Relaxed point defects in Ga5Sc3O12 (Cm)

Each is one defect in a periodic cell, named by the atoms that it adds and removes. Nearby atoms may have rearranged, and its site needn't be the most stable one. Unless it was free, the lattice is the bulk crystal's, which may come from another functional.

One interstitial Sc atom (Ga25O60Sc16, charge +2, atomic moments summing to 0.7 μB), loosely relaxed in r2SCAN:
101
Lattice="6.3318 -7.8361 -0.0022 6.3318 7.8361 -0.0022 -2.6172 0 11.5482" pbc="T T T"
O 8.261 -4.66 0.576
O 8.302 -1.566 0.647
O 1.9 -0.019 0.573
O 8.263 1.527 0.576
O 8.232 4.723 0.571
Ga 11.24 0.076 1.117
Ga 4.908 4.628 1.119
Ga 4.914 -4.69 1.192
Ga 4.864 -1.566 1.159
Ga 4.914 1.555 1.192
O 5.898 -6.244 1.443
O 5.859 -3.114 1.403
O 5.86 -0.019 1.403
O 5.898 3.111 1.442
O 5.676 6.27 1.716
Sc 1.567 -1.566 1.827
Sc 1.6 1.592 1.774
Sc 7.932 3.111 1.772
Sc 7.851 -3.135 1.871
Sc 7.853 0.002 1.872
O 3.614 -4.74 2.524
O 3.605 -1.566 2.522
O 9.948 0.133 2.468
O 3.614 1.607 2.524
O 3.616 4.571 2.469
O 7.831 -4.707 3.326
O 1.558 0.018 3.313
O 7.832 1.574 3.326
O 7.889 4.686 3.312
O 7.624 -1.567 3.5
Sc 10.401 -1.566 3.522
Ga 3.427 -3.226 3.886
Ga 3.427 0.092 3.885
Ga 9.815 1.593 3.909
Ga 3.485 3.11 3.91
O 5.342 -3.292 4.104
O 5.343 0.159 4.105
O 5.456 -6.322 4.264
O 5.456 3.188 4.262
Ga 6.412 -4.74 4.529
Ga 5.723 -1.567 4.496
Ga 6.414 1.606 4.53
O 5.762 6.27 4.463
Ga 0.259 0.084 4.623
Ga 6.588 4.618 4.621
O 3.532 -1.566 5.041
O 9.585 -0.055 5.038
O 3.257 4.755 5.039
O 3.139 -4.743 5.086
O 3.137 1.611 5.084
Ga 8.328 -1.571 5.291
O 6.623 -1.566 6.154
O 6.918 -4.662 6.28
O 0.802 0.039 6.343
O 6.92 1.531 6.28
O 7.133 4.665 6.341
Ga 3.579 -4.732 6.874
Ga 3.614 -1.562 6.913
Ga 9.979 -0.028 6.915
Ga 3.576 1.601 6.872
Ga 3.648 4.733 6.918
O 4.568 -6.287 7.143
O 4.568 3.155 7.142
O 4.521 -3.161 7.167
O 4.523 0.034 7.166
O 4.644 6.271 7.236
Sc 6.522 -3.175 7.614
Sc 0.34 -1.566 7.55
Sc 6.523 0.044 7.614
Sc 0.278 1.579 7.566
Sc 6.61 3.126 7.564
O 2.321 -4.727 8.238
O 2.347 -1.566 8.246
O 8.618 0.002 8.194
O 2.321 1.596 8.237
O 2.287 4.702 8.197
O 6.476 -4.701 9.033
O 6.472 -1.565 9.019
O 0.172 0.004 9.018
O 6.476 1.569 9.034
O 6.503 4.701 9.016
Sc 2.215 -3.139 9.726
Sc 8.543 -1.566 9.66
Sc 2.214 0.008 9.725
Sc 8.544 1.575 9.703
Sc 2.211 3.129 9.705
O 4.248 -6.275 10.074
O 4.256 -3.116 10.083
O 4.255 -0.018 10.083
O 4.247 3.14 10.075
O 4.228 6.269 10.113
Ga -1.123 -0.007 10.331
Ga 5.207 4.708 10.329
Ga 5.177 -4.697 10.358
Ga 5.221 -1.566 10.411
Ga 5.175 1.563 10.359
O 1.779 -1.566 10.949
O 8.168 -0.016 10.933
O 1.836 4.721 10.934
O 1.817 -4.713 10.977
O 1.816 1.581 10.977

One interstitial Ga atom (Ga26O60Sc15, charge +3), loosely relaxed in r2SCAN:
101
Lattice="6.3318 -7.8361 -0.0022 6.3318 7.8361 -0.0022 -2.6172 0 11.5482" pbc="T T T"
O 8.359 4.706 0.533
O 8.302 -1.576 0.65
O 2.008 0.033 0.566
O 8.344 1.544 0.559
O 8.299 -4.691 0.653
Ga 4.924 -4.7 1.225
Ga 4.926 -1.558 1.225
Ga 11.261 -0.006 1.224
Ga 4.936 1.582 1.227
Ga 4.908 4.705 1.228
O 5.901 -3.129 1.442
O 5.884 -6.271 1.492
O 5.889 0.011 1.492
O 5.893 3.152 1.529
O 5.886 6.261 1.544
Sc 7.967 3.131 1.75
Sc 1.632 -1.556 1.755
Sc 7.907 0.027 1.845
Sc 7.9 -3.133 1.886
Sc 1.571 1.546 1.855
O 3.636 -4.713 2.563
O 3.637 -1.551 2.562
O 9.957 0.008 2.572
O 3.628 1.561 2.572
O 3.631 4.703 2.636
O 7.897 4.706 3.24
O 1.469 -0.022 3.323
O 7.807 1.591 3.315
O 7.824 -4.697 3.387
O 7.823 -1.567 3.384
Ga 3.476 -3.133 3.927
Ga 9.784 -1.483 3.864
Ga 3.465 3.053 3.866
Ga 3.44 -0.003 3.957
Ga 9.763 1.575 3.958
O 5.402 -3.137 4.223
O 5.398 -6.292 4.304
O 5.404 0.017 4.303
O 5.386 3.181 4.338
Ga 6.497 4.694 4.348
O 5.368 6.204 4.376
Ga 6.328 -4.72 4.514
Ga 6.329 -1.558 4.515
Ga 0.062 -0.026 4.547
Ga 6.401 1.583 4.539
O 3.102 -4.694 5.07
O 3.107 -1.566 5.068
O 9.496 -0.015 5.114
O 3.173 1.587 5.111
O 3.18 4.707 5.194
O 6.642 4.708 6.232
O 6.952 -4.541 6.295
O 6.949 -1.731 6.298
O 0.628 0.01 6.288
O 6.957 1.567 6.284
Ga 4.688 4.737 6.324
Ga 8.179 -3.138 6.438
Ga 3.546 -4.746 6.838
Ga 3.551 -1.508 6.835
Ga 9.974 0.008 6.895
Ga 3.651 1.586 6.894
O 4.431 -3.128 7.065
O 4.589 -6.241 7.156
O 4.589 -0.009 7.155
O 4.596 3.142 7.23
O 4.6 6.302 7.259
Sc 6.638 -0.002 7.534
Sc 0.307 1.577 7.541
Sc 0.337 -1.492 7.636
Sc 6.657 3.073 7.628
Sc 6.089 -3.129 8.126
O 2.328 -4.708 8.229
O 2.335 -1.547 8.23
O 8.66 -0.006 8.215
O 2.335 1.589 8.214
O 2.046 4.706 8.247
O 0.178 0.035 9.032
O 6.505 1.542 9.023
O 6.563 4.708 9.026
O 6.465 -4.838 9.124
O 6.463 -1.421 9.122
Sc 2.27 -3.13 9.719
Sc 8.568 -1.57 9.719
Sc 2.237 3.148 9.723
Sc 2.217 0.033 9.76
Sc 8.545 1.547 9.755
O 4.46 -3.132 9.872
O 4.231 -6.296 10.113
O 4.231 0.036 10.118
O 4.269 3.146 10.092
O 4.266 6.266 10.104
Ga 5.234 4.706 10.319
Ga -1.123 -0.005 10.359
Ga 5.209 1.58 10.352
Ga 5.187 -4.777 10.474
Ga 5.185 -1.488 10.472
O 1.931 -4.683 10.978
O 1.934 -1.575 10.978
O 8.197 -0.02 10.999
O 1.867 1.598 11.003
O 1.854 4.708 10.997

One interstitial Ga atom (Ga26O60Sc15, charge +1), loosely relaxed in r2SCAN:
101
Lattice="6.3318 -7.8361 -0.0022 6.3318 7.8361 -0.0022 -2.6172 0 11.5482" pbc="T T T"
O 8.303 -4.681 0.533
O 8.301 1.547 0.532
O 8.342 -1.568 0.561
O 1.874 -0.044 0.585
O 8.204 4.747 0.583
Ga 11.245 0.117 1.129
Ga 4.911 4.585 1.132
Ga 4.906 -4.684 1.223
Ga 4.879 -1.568 1.209
Ga 4.906 1.546 1.221
O 5.925 -6.219 1.438
O 5.869 -3.124 1.432
O 5.869 -0.013 1.432
O 5.921 3.084 1.439
O 5.639 6.27 1.691
Sc 7.906 -3.135 1.799
Sc 7.908 0 1.798
Sc 1.627 1.594 1.775
Sc 7.956 3.108 1.772
Sc 1.55 -1.566 1.875
O 9.972 0.185 2.481
O 3.639 4.515 2.484
O 3.618 -4.713 2.565
O 3.594 -1.566 2.558
O 3.619 1.58 2.565
O 7.784 -4.7 3.292
O 7.484 -1.567 3.263
Ga 10.54 -1.57 3.34
O 1.526 0.052 3.303
O 7.784 1.567 3.291
O 7.856 4.652 3.298
Ga 3.404 -3.165 3.95
Ga 3.408 0.035 3.95
Ga 9.757 1.592 3.987
Ga 3.424 3.111 3.992
O 5.313 -3.218 4.235
O 5.317 0.084 4.236
O 5.404 -6.311 4.294
O 5.404 3.18 4.294
O 5.778 6.269 4.362
Ga 6.377 -4.726 4.508
Ga 6.032 -1.568 4.452
Ga 6.377 1.594 4.507
Ga 0.218 0.086 4.611
Ga 6.552 4.617 4.609
Ga 8.764 -1.563 4.768
O 3.114 -4.686 5.122
O 3.207 -1.565 5.087
O 3.114 1.554 5.123
O 9.221 0.288 5.324
O 2.889 4.419 5.325
O 7.11 -1.566 6.029
O 6.849 -4.719 6.268
O 0.718 0.025 6.347
O 6.849 1.586 6.268
O 7.051 4.678 6.345
Ga 3.627 -4.68 6.889
Ga 3.574 -1.567 6.901
Ga 3.628 1.545 6.89
Ga 9.994 0.072 6.969
Ga 3.663 4.634 6.97
O 4.585 -3.102 7.146
O 4.586 -0.032 7.146
O 4.551 6.271 7.122
O 4.603 -6.219 7.249
O 4.602 3.088 7.248
Sc 6.629 -3.148 7.494
Sc 6.629 0.015 7.495
Sc 0.283 -1.566 7.55
Sc 0.304 1.581 7.576
Sc 6.635 3.121 7.574
O 2.346 -4.701 8.249
O 8.646 -0.002 8.237
O 2.347 1.567 8.249
O 2.315 4.706 8.239
O 2.315 -1.567 8.254
O 6.512 -4.663 9.004
O 6.49 -1.566 8.954
O 0.158 -0.006 9.036
O 6.511 1.53 9.004
O 6.489 4.709 9.033
Sc 2.203 -3.129 9.748
Sc 8.523 -1.567 9.683
Sc 2.202 -0.005 9.747
Sc 8.547 1.582 9.714
Sc 2.216 3.12 9.716
O 4.254 -6.267 10.088
O 4.25 -3.121 10.073
O 4.248 -0.014 10.073
O 4.253 3.132 10.087
O 4.225 6.269 10.074
Ga 5.204 -4.69 10.318
Ga 5.229 -1.566 10.33
Ga -1.137 -0.007 10.348
Ga 5.201 1.556 10.317
Ga 5.193 4.709 10.345
O 8.183 -0.005 10.945
O 1.851 4.708 10.947
O 1.81 -4.707 10.997
O 1.796 -1.567 10.99
O 1.81 1.573 10.996

One interstitial Ga atom (Ga26O60Sc15, charge +2, atomic moments summing to 0.8 μB), loosely relaxed in r2SCAN:
101
Lattice="6.3318 -7.8361 -0.0022 6.3318 7.8361 -0.0022 -2.6172 0 11.5482" pbc="T T T"
O 8.302 -4.682 0.547
O 8.303 1.549 0.546
O 8.336 -1.566 0.575
O 1.885 -0.027 0.589
O 8.216 4.729 0.587
Ga 11.247 0.119 1.106
Ga 4.913 4.585 1.109
Ga 4.887 -4.675 1.222
Ga 4.864 -1.566 1.205
Ga 4.887 1.544 1.222
O 5.857 -3.118 1.445
O 5.857 -0.013 1.446
O 5.901 -6.215 1.451
O 5.901 3.085 1.452
O 5.644 6.27 1.69
Sc 7.883 -3.138 1.788
Sc 7.884 0.006 1.788
Sc 1.605 1.592 1.787
Sc 7.937 3.11 1.785
Sc 1.565 -1.567 1.854
O 9.975 0.124 2.494
O 3.641 4.579 2.497
O 3.598 -4.722 2.567
O 3.585 -1.566 2.559
O 3.598 1.589 2.566
Ga 10.555 -1.567 3.246
O 7.8 -4.677 3.309
O 7.508 -1.565 3.308
O 1.494 0.03 3.312
O 7.801 1.544 3.312
O 7.824 4.672 3.31
Ga 3.38 -3.173 3.955
Ga 3.381 0.039 3.954
Ga 9.761 1.592 3.976
Ga 3.427 3.11 3.978
O 5.297 -3.229 4.225
O 5.298 0.096 4.225
O 5.398 -6.302 4.282
O 5.396 3.169 4.282
Ga 5.969 -1.566 4.446
O 5.645 6.271 4.416
Ga 6.375 -4.723 4.514
Ga 6.374 1.592 4.514
Ga 0.178 0.076 4.612
Ga 6.506 4.628 4.609
Ga 8.641 -1.565 4.844
O 3.101 -4.711 5.122
O 3.226 -1.566 5.087
O 3.1 1.577 5.122
O 9.384 0.13 5.257
O 3.049 4.574 5.258
O 7.069 -1.566 6.03
O 6.904 -4.697 6.26
O 0.712 0.017 6.335
O 6.905 1.563 6.26
O 7.042 4.686 6.332
Ga 3.626 -4.679 6.887
Ga 3.581 -1.567 6.903
Ga 3.626 1.544 6.887
Ga 10.036 0.057 6.992
Ga 3.701 4.644 6.993
O 4.587 -3.107 7.137
O 4.587 -0.027 7.137
O 4.616 -6.215 7.216
O 4.614 3.082 7.215
O 4.579 6.268 7.191
Sc 6.614 -3.155 7.521
Sc 6.614 0.021 7.522
Sc 0.306 -1.567 7.565
Sc 0.322 1.582 7.562
Sc 6.652 3.12 7.56
O 2.352 -4.7 8.245
O 8.653 0 8.215
O 2.352 1.566 8.246
O 2.32 4.703 8.218
O 2.33 -1.567 8.258
O 6.512 -4.67 9.002
O 6.498 -1.567 8.96
O 0.169 0.004 9.031
O 6.51 1.536 9.003
O 6.5 4.699 9.028
Sc 2.213 -3.131 9.749
Sc 8.542 -1.566 9.67
Sc 2.212 -0.004 9.75
Sc 8.552 1.587 9.708
Sc 2.22 3.115 9.711
O 4.257 -6.27 10.085
O 4.26 -3.123 10.082
O 4.258 -0.014 10.082
O 4.255 3.134 10.086
O 4.234 6.268 10.106
Ga 5.209 -4.696 10.323
Ga 5.237 -1.567 10.337
Ga -1.121 -0.004 10.347
Ga 5.205 1.559 10.323
Ga 5.209 4.704 10.344
O 8.171 -0.008 10.931
O 1.84 4.711 10.933
O 1.813 -4.709 10.994
O 1.788 -1.567 10.987
O 1.813 1.576 10.994

O in place of one Sc atom (Ga25O61Sc14, charge +1), loosely relaxed in r2SCAN:
100
Lattice="6.3318 -7.8361 -0.0022 6.3318 7.8361 -0.0022 -2.6172 0 11.5482" pbc="T T T"
O 8.281 -4.701 0.568
O 8.268 -1.574 0.568
O 1.946 -0.001 0.572
O 8.268 1.572 0.568
O 8.28 4.699 0.568
Ga 4.89 -1.567 1.245
Ga 4.891 1.563 1.244
Ga 4.918 -4.699 1.267
Ga 11.249 -0.001 1.259
Ga 4.918 4.696 1.267
O 5.879 -6.27 1.52
O 5.874 -3.12 1.548
O 5.872 -0.002 1.548
O 5.874 3.118 1.548
O 5.879 6.267 1.519
Sc 7.933 -3.142 1.806
Sc 1.587 -1.571 1.813
Sc 7.957 -0.001 1.777
Sc 1.588 1.568 1.813
Sc 7.933 3.139 1.805
O 3.613 -4.703 2.609
O 3.603 -1.574 2.601
O 9.95 -0.002 2.607
O 3.603 1.571 2.601
O 3.613 4.7 2.609
O 7.804 -4.694 3.333
O 7.813 -1.555 3.322
O 1.465 -0.001 3.328
O 7.813 1.552 3.322
O 7.805 4.691 3.333
Ga 3.4 -3.141 3.992
Ga 9.796 -1.574 3.992
Ga 3.339 -0.002 3.993
Ga 9.795 1.57 3.992
Ga 3.4 3.137 3.992
O 5.412 -6.254 4.281
O 5.395 -3.116 4.344
Ga 6.298 -1.54 4.332
O 5.309 -0.002 4.276
Ga 6.298 1.537 4.331
O 5.394 3.112 4.345
O 5.412 6.251 4.281
Ga 0.038 -0.001 4.539
Ga 6.405 -4.695 4.568
Ga 6.405 4.692 4.568
O 3.122 -4.713 5.14
O 3.113 -1.575 5.13
O 9.506 -0.002 5.137
O 3.113 1.571 5.13
O 3.122 4.709 5.14
O 6.986 -1.176 6.198
O 6.984 1.175 6.198
O 6.92 -4.623 6.315
O 0.583 -0.002 6.284
O 6.921 4.621 6.314
Ga 3.606 -4.688 6.925
Ga 3.562 -1.571 6.916
O 6.695 -0.001 6.889
Ga 9.956 -0.001 6.936
Ga 3.563 1.567 6.916
Ga 3.606 4.686 6.925
O 4.56 -6.251 7.172
O 4.553 -3.107 7.179
O 4.553 3.105 7.179
O 4.56 6.248 7.172
O 4.471 -0.002 7.271
Sc 0.259 -1.59 7.535
Sc 0.259 1.587 7.535
Sc 6.56 -3.079 7.671
Sc 6.56 3.078 7.671
O 2.287 -4.714 8.232
O 2.287 4.712 8.232
O 2.283 -1.576 8.259
O 8.766 -0.001 8.33
O 2.283 1.573 8.26
O 6.452 -4.682 9.031
O 0.123 -0.001 9.024
O 6.452 4.68 9.031
O 6.497 -1.69 9.12
O 6.497 1.688 9.121
Sc 8.451 -1.543 9.748
Sc 2.146 -0.002 9.75
Sc 8.451 1.541 9.748
Sc 2.162 -3.151 9.772
Sc 2.162 3.148 9.772
O 4.203 -6.268 10.115
O 4.19 -3.134 10.108
O 4.191 -0.002 10.122
O 4.19 3.131 10.108
O 4.203 6.264 10.114
Ga 5.166 -1.562 10.336
Ga -1.178 -0.002 10.348
Ga 5.165 1.559 10.336
Ga 5.143 -4.7 10.354
Ga 5.143 4.697 10.354
O 1.856 -4.691 11.047
O 1.816 -1.567 11.027
O 1.816 1.564 11.026
O 1.855 4.689 11.047
O 8.135 -0.001 11.054

O in place of one Sc atom (Ga25O61Sc14, charge -1), loosely relaxed in r2SCAN:
100
Lattice="6.3318 -7.8361 -0.0022 6.3318 7.8361 -0.0022 -2.6172 0 11.5482" pbc="T T T"
O 8.298 -4.701 0.578
O 8.329 -1.582 0.591
O 1.829 0 0.589
O 8.328 1.583 0.591
O 8.3 4.702 0.579
Ga 4.858 -4.673 1.203
Ga 11.236 0.001 1.223
Ga 4.857 4.675 1.203
Ga 4.908 -1.52 1.329
Ga 4.91 1.525 1.332
O 5.85 -3.094 1.417
O 5.852 3.098 1.419
O 5.835 -6.236 1.462
O 5.924 0.002 1.523
O 5.835 6.238 1.462
Sc 7.912 -3.135 1.829
Sc 1.545 -1.566 1.825
Sc 7.979 0.001 1.822
Sc 1.546 1.566 1.824
Sc 7.913 3.136 1.829
O 3.6 -4.673 2.578
O 3.575 -1.549 2.593
O 9.957 0.001 2.586
O 3.575 1.55 2.594
O 3.599 4.676 2.579
O 7.791 -4.698 3.32
O 7.819 -1.567 3.336
O 1.458 0.001 3.323
O 7.819 1.568 3.337
O 7.791 4.699 3.32
Ga 3.43 -3.125 3.987
Ga 9.77 -1.571 3.997
Ga 3.425 0 4.009
Ga 9.77 1.571 3.997
Ga 3.43 3.126 3.987
O 5.387 -6.265 4.225
O 5.404 -3.115 4.21
O 5.407 0.001 4.238
O 5.404 3.115 4.211
O 5.387 6.266 4.225
Ga 6.355 -4.697 4.527
Ga 0.023 0.001 4.526
Ga 6.354 4.698 4.527
Ga 6.386 -1.559 4.554
Ga 6.387 1.56 4.555
O 3.156 -4.685 5.121
O 3.16 -1.569 5.113
O 9.493 0.001 5.127
O 3.158 1.569 5.114
O 3.156 4.685 5.121
O 0.585 0.001 6.247
O 6.872 -4.699 6.262
O 6.933 -1.556 6.294
O 6.934 1.557 6.295
O 6.869 4.697 6.262
Ga 3.615 -4.672 6.914
Ga 3.595 -1.556 6.916
Ga 9.936 0 6.931
Ga 3.593 1.556 6.917
Ga 3.616 4.673 6.913
O 4.567 0 7.109
O 4.523 -6.25 7.166
O 4.583 -3.117 7.172
O 4.581 3.117 7.173
O 4.525 6.25 7.166
Sc 6.619 -3.158 7.537
Sc 6.619 3.158 7.538
Sc 0.282 -1.523 7.577
Sc 6.575 0.001 7.602
Sc 0.28 1.522 7.578
O 2.261 -1.713 8.127
O 2.261 1.709 8.131
O 2.331 -4.649 8.266
O 8.639 0 8.268
O 2.331 4.647 8.266
O -0.075 0 8.899
O 6.535 -1.629 9.024
O 6.534 1.629 9.025
O 6.465 -4.711 9.057
O 6.465 4.711 9.058
Sc 2.188 -2.994 9.657
Sc 2.187 2.998 9.659
Sc 8.52 -1.607 9.754
Sc 8.52 1.607 9.754
O 4.442 -0.001 9.94
O 4.204 -6.242 10.139
O 4.208 -3.091 10.133
O 4.208 3.09 10.133
O 4.204 6.24 10.14
Ga -1.157 -0.001 10.336
Ga 5.156 -4.675 10.359
Ga 5.231 -1.547 10.352
Ga 5.229 1.546 10.352
Ga 5.155 4.673 10.36
O 2.222 0.006 10.616
O 1.816 -4.605 10.977
O 8.147 0 11.002
O 1.814 4.607 10.978
O 1.581 -1.265 11.115
O 1.58 1.266 11.118

O in place of one Sc atom (Ga25O61Sc14, charge -3), loosely relaxed in r2SCAN:
100
Lattice="6.3318 -7.8361 -0.0022 6.3318 7.8361 -0.0022 -2.6172 0 11.5482" pbc="T T T"
O 9.093 -2.063 0.256
O 8.585 1.744 0.462
O 8.229 -4.697 0.612
O 1.91 0.009 0.594
O 8.217 4.696 0.594
O 7.882 -1.177 0.697
Ga 4.885 -4.672 1.262
Ga 4.932 -1.519 1.268
Ga 11.093 0.014 1.3
Ga 4.874 1.553 1.25
Ga 4.903 4.688 1.274
O 5.805 0.036 1.441
O 5.816 -6.264 1.497
O 5.869 -3.112 1.503
O 5.864 3.106 1.503
O 5.824 6.29 1.498
Sc 7.951 -2.952 1.817
Sc 1.54 -1.596 1.835
Sc 7.929 2.947 1.818
Sc 1.522 1.601 1.85
O 3.611 -4.649 2.606
O 3.572 -1.558 2.587
O 3.554 1.574 2.595
O 3.627 4.649 2.624
O 10.031 -0.009 2.764
O 7.777 -4.692 3.342
O 1.429 0.002 3.348
O 7.785 4.72 3.347
O 7.843 -1.747 3.482
O 7.837 1.711 3.462
Ga 3.4 -3.139 3.968
Ga 9.7 -1.528 3.991
Ga 3.41 0.005 3.957
Ga 9.697 1.525 3.973
Ga 3.405 3.149 3.977
O 5.364 -6.242 4.326
O 5.349 -3.108 4.307
O 5.364 0.002 4.287
O 5.362 3.119 4.306
O 5.365 6.247 4.337
Ga 6.345 -4.666 4.528
Ga 6.377 -1.55 4.516
Ga -0.022 0.003 4.528
Ga 6.378 1.555 4.515
Ga 6.357 4.68 4.535
O 3.163 -4.688 5.147
O 3.111 -1.557 5.129
O 3.111 1.567 5.127
O 9.429 0.002 5.216
O 3.166 4.691 5.161
O 6.868 -4.683 6.299
O 6.853 -1.553 6.304
O 0.526 0.009 6.295
O 6.853 1.577 6.304
O 6.882 4.698 6.304
Ga 3.578 -4.694 6.917
Ga 3.576 -1.558 6.902
Ga 3.58 1.565 6.9
Ga 3.58 4.71 6.93
Ga 9.912 0.001 6.965
O 4.511 -3.121 7.238
O 4.525 0.003 7.183
O 4.511 3.133 7.223
O 4.531 6.269 7.247
O 4.517 -6.258 7.251
Sc 6.568 -3.109 7.558
Sc 0.243 -1.562 7.558
Sc 6.578 0.013 7.558
Sc 0.232 1.578 7.555
Sc 6.562 3.131 7.571
O 2.279 -4.688 8.248
O 2.279 -1.546 8.242
O 2.267 1.554 8.22
O 2.269 4.723 8.247
O 8.614 -0.004 8.286
O 6.448 -1.541 9.031
O 6.49 1.569 9.026
O 6.465 -4.676 9.052
O 0.119 0.008 9.054
O 6.455 4.712 9.059
Sc 2.17 -3.113 9.75
Sc 2.21 3.116 9.712
Sc 8.453 -1.569 9.825
Sc 2.152 0.014 9.786
Sc 8.501 1.585 9.776
O 4.207 0.056 10.001
O 4.239 3.103 10.032
O 4.23 -6.236 10.088
O 4.22 -3.094 10.111
O 4.204 6.277 10.082
Ga 5.181 -4.664 10.398
Ga 5.142 -1.511 10.37
Ga -1.191 0.01 10.381
Ga 5.222 1.559 10.415
Ga 5.133 4.688 10.385
O 1.92 -4.654 11.004
O 1.813 -1.569 11.011
O 8.224 0.032 11.026
O 1.774 1.599 10.994
O 2.055 4.622 10.996

O in place of one Sc atom (Ga25O61Sc14, charge -5), loosely relaxed in r2SCAN:
100
Lattice="6.3318 -7.8361 -0.0022 6.3318 7.8361 -0.0022 -2.6172 0 11.5482" pbc="T T T"
O 8.734 1.659 0.591
O 8.175 4.728 0.632
O 8.746 -1.402 0.669
O 1.824 0.019 0.664
O 7.842 -4.688 0.795
Ga 4.688 4.662 0.993
Ga 10.531 -0.049 1.15
Ga 4.825 -4.673 1.264
Ga 4.767 -1.49 1.282
Ga 4.789 1.542 1.284
O 5.556 -6.35 1.486
O 5.753 -3.045 1.531
O 5.721 0.021 1.504
O 5.762 3.112 1.452
O 5.531 6.304 1.462
Sc 7.873 -2.895 1.827
Sc 1.246 -1.586 1.833
Sc 7.849 2.984 1.806
Sc 1.243 1.576 1.906
O 3.528 -4.592 2.62
O 3.426 -1.527 2.607
O 3.431 1.575 2.597
O 3.517 4.625 2.556
O 9.915 0.033 2.853
O 7.681 -4.688 3.388
O 1.306 -0.015 3.386
O 7.68 4.732 3.363
O 7.754 -1.7 3.476
O 7.759 1.772 3.472
Ga 3.314 -3.096 3.95
Ga 3.309 0.025 3.942
Ga 3.318 3.158 3.913
Ga 9.628 -1.508 3.978
Ga 9.621 1.562 3.998
O 5.273 -3.071 4.324
O 5.293 0.039 4.314
O 5.283 3.138 4.3
O 5.283 6.252 4.331
O 5.295 -6.213 4.359
Ga 6.298 -1.516 4.535
Ga 6.31 1.593 4.547
Ga 6.265 -4.631 4.561
Ga -0.128 0.008 4.576
Ga 6.274 4.694 4.588
O 3.068 1.579 5.147
O 3.094 4.703 5.118
O 3.113 -4.648 5.171
O 3.068 -1.525 5.152
O 9.353 0.035 5.24
O 6.883 -4.638 6.281
O 6.827 -1.518 6.303
O 0.479 -0.013 6.319
O 6.815 1.62 6.327
O 6.849 4.732 6.347
Ga 3.618 -4.663 6.925
Ga 3.591 -1.523 6.912
Ga 9.983 0.036 6.931
Ga 3.624 1.603 6.904
Ga 3.585 4.715 6.865
O 4.546 6.269 7.132
O 4.57 -6.224 7.233
O 4.534 -3.082 7.238
O 4.548 0.031 7.243
O 4.554 3.173 7.17
Sc 6.594 -3.094 7.585
Sc 6.638 0.041 7.593
Sc 0.323 1.615 7.559
Sc 0.21 -1.543 7.685
Sc 6.58 3.171 7.658
O 8.699 0.054 8.246
O 2.349 1.61 8.249
O 2.308 4.73 8.204
O 2.332 -4.633 8.263
O 2.311 -1.527 8.261
O 6.481 -4.695 8.929
O 6.569 -1.518 9.044
O 0.28 0.106 9.062
O 6.614 1.569 9.056
O 6.458 4.716 9.124
Sc 8.675 -1.539 9.702
Sc 2.269 -3.061 9.795
Sc 2.322 0.064 9.782
Sc 8.691 1.636 9.773
Sc 2.211 3.219 9.842
O 4.445 6.513 9.822
O 4.362 2.943 9.991
O 4.395 -6.084 10.128
O 4.346 -2.985 10.216
O 4.367 -0.002 10.193
Ga -1.016 0.168 10.403
Ga 4.972 4.724 10.413
Ga 5.476 -4.492 10.532
Ga 5.435 -1.499 10.538
Ga 5.397 1.528 10.483
O 3.079 4.806 10.838
O 8.206 0.025 10.881
O 1.928 -4.621 10.988
O 1.798 -1.51 10.997
O 1.752 1.564 11.009
O 7.17 -3.589 11.071

O in place of one Sc atom (Ga25O61Sc14, charge -2, atomic moments summing to 0.9 μB), loosely relaxed in r2SCAN:
100
Lattice="6.3318 -7.8361 -0.0022 6.3318 7.8361 -0.0022 -2.6172 0 11.5482" pbc="T T T"
O 8.902 -1.988 0.283
O 8.509 1.615 0.478
O 8.233 -4.657 0.62
O 1.926 0.002 0.6
O 8.243 4.665 0.601
O 7.865 -1.085 0.69
Ga 4.88 1.542 1.249
Ga 4.904 -4.669 1.26
Ga 4.891 -1.523 1.261
Ga 11.143 0.01 1.304
Ga 4.933 4.668 1.275
O 5.842 -6.259 1.484
O 5.883 -3.094 1.488
O 5.784 0.015 1.456
O 5.88 3.091 1.487
O 5.844 6.271 1.493
Sc 1.555 -1.614 1.84
Sc 1.552 1.595 1.842
Sc 7.935 2.929 1.829
Sc 7.915 -3.011 1.941
O 3.62 -4.66 2.59
O 3.571 -1.572 2.597
O 3.567 1.585 2.6
O 3.628 4.654 2.603
O 10.041 -0.019 2.746
O 7.785 -4.681 3.342
O 1.45 0.004 3.339
O 7.796 4.693 3.34
O 7.866 -1.723 3.497
O 7.859 1.691 3.455
Ga 3.407 -3.147 3.969
Ga 9.733 -1.511 3.997
Ga 3.417 0.004 3.965
Ga 9.711 1.511 3.966
Ga 3.442 3.146 3.986
O 5.383 -6.252 4.308
O 5.367 -3.111 4.286
O 5.372 0.006 4.291
O 5.385 3.119 4.292
O 5.394 6.251 4.325
Ga 6.345 -4.679 4.532
Ga 6.377 -1.545 4.52
Ga 0.009 0.003 4.529
Ga 6.394 1.553 4.508
Ga 6.371 4.681 4.535
O 3.179 -4.691 5.144
O 3.115 -1.561 5.127
O 3.118 1.569 5.131
O 3.188 4.69 5.148
O 9.452 0.006 5.213
O 6.879 -4.684 6.295
O 6.866 -1.554 6.299
O 0.541 0.013 6.298
O 6.871 1.581 6.294
O 6.894 4.701 6.302
Ga 3.577 -4.691 6.919
Ga 3.569 -1.556 6.902
Ga 3.574 1.564 6.909
Ga 3.587 4.704 6.922
Ga 9.927 0.009 6.963
O 4.513 -3.115 7.241
O 4.527 0.002 7.192
O 4.516 3.128 7.225
O 4.524 -6.25 7.256
O 4.528 6.268 7.252
Sc 6.573 -3.115 7.544
Sc 6.588 0.021 7.535
Sc 0.239 -1.561 7.552
Sc 0.233 1.582 7.555
Sc 6.568 3.133 7.558
O 2.275 -1.545 8.248
O 2.264 1.566 8.237
O 2.276 4.716 8.245
O 2.28 -4.693 8.259
O 8.623 0.009 8.285
O 6.465 -1.535 9.017
O 0.106 0.014 9.05
O 6.472 1.57 9.027
O 6.448 -4.666 9.056
O 6.45 4.707 9.052
Sc 2.147 -3.116 9.746
Sc 2.18 3.132 9.732
Sc 8.502 -1.566 9.776
Sc 2.115 0.017 9.783
Sc 8.485 1.578 9.784
O 4.176 0.065 10
O 4.213 -6.234 10.12
O 4.203 -3.082 10.135
O 4.213 3.129 10.068
O 4.217 6.277 10.106
Ga 5.098 -1.491 10.236
Ga 5.17 -4.66 10.403
Ga -1.185 0.019 10.389
Ga 5.188 1.578 10.385
Ga 5.154 4.694 10.394
O 1.875 -4.663 11.016
O 1.788 -1.574 11.009
O 8.19 -0.006 11.035
O 1.761 1.604 11.003
O 1.945 4.67 11.015
